Relaxed surfaces of CuV2O6 (P-1)

Miller indices refer to the conventional cell with roughly a = 3.5 Å, b = 4.9 Å, c = 6.5 Å, alpha = 110.0°, beta = 92.2°, gamma = 70.5°. A slab's termination, or an adsorbate's site, needn't be the most stable one. Unless it was free, the lattice is the bulk crystal's, which may come from another functional.

A (011) slab (6 Cu, 36 O and 12 V atoms), relaxed in r2SCAN+U:
54
Lattice="7.1965 0 0 -1.8334 8.9154 0 0 0 25.6302" pbc="T T F"
O 1.148 0.337 7.6
O 4.745 0.336 7.599
O 1.085 4.943 9.102
O 4.686 4.942 9.101
V -0.687 8.889 9.13
V 2.911 8.889 9.129
O 1.115 8.346 9.439
O 4.713 8.345 9.437
O -0.67 6.877 9.577
O 2.928 6.877 9.577
Cu 1.065 3.238 9.767
Cu 4.669 3.238 9.765
V 1.155 6.439 9.884
V 4.753 6.438 9.883
O 1.097 1.434 10.028
O 4.698 1.434 10.027
O 2.813 3.468 10.768
O 6.412 3.466 10.767
O 1.217 6.149 11.524
O 4.816 6.148 11.523
V 2.751 3.172 12.428
V 6.349 3.171 12.428
O -0.891 8.263 12.388
O 2.708 8.263 12.387
O 0.94 2.693 12.654
O 4.538 2.693 12.654
Cu -0.883 6.433 12.815
Cu 2.715 6.433 12.815
O 2.725 1.258 12.976
O 6.323 1.259 12.976
V 0.915 0.78 13.202
V 4.513 0.78 13.202
O -0.875 4.604 13.242
O 2.722 4.604 13.243
O 0.614 6.719 14.108
O 4.213 6.718 14.106
O 0.851 0.485 14.863
O 4.45 0.484 14.863
O 2.566 2.518 15.603
O 6.166 2.518 15.602
V 0.677 6.429 15.748
V 4.275 6.428 15.747
Cu 2.595 0.713 15.865
Cu 6.198 0.713 15.863
O -1.096 5.99 16.053
O 2.502 5.99 16.053
O 0.717 4.522 16.193
O 4.315 4.521 16.192
V 2.519 3.978 16.501
V 6.117 3.978 16.5
O 0.744 7.925 16.53
O 4.345 7.924 16.528
O 2.518 3.615 18.031
O 6.115 3.614 18.031
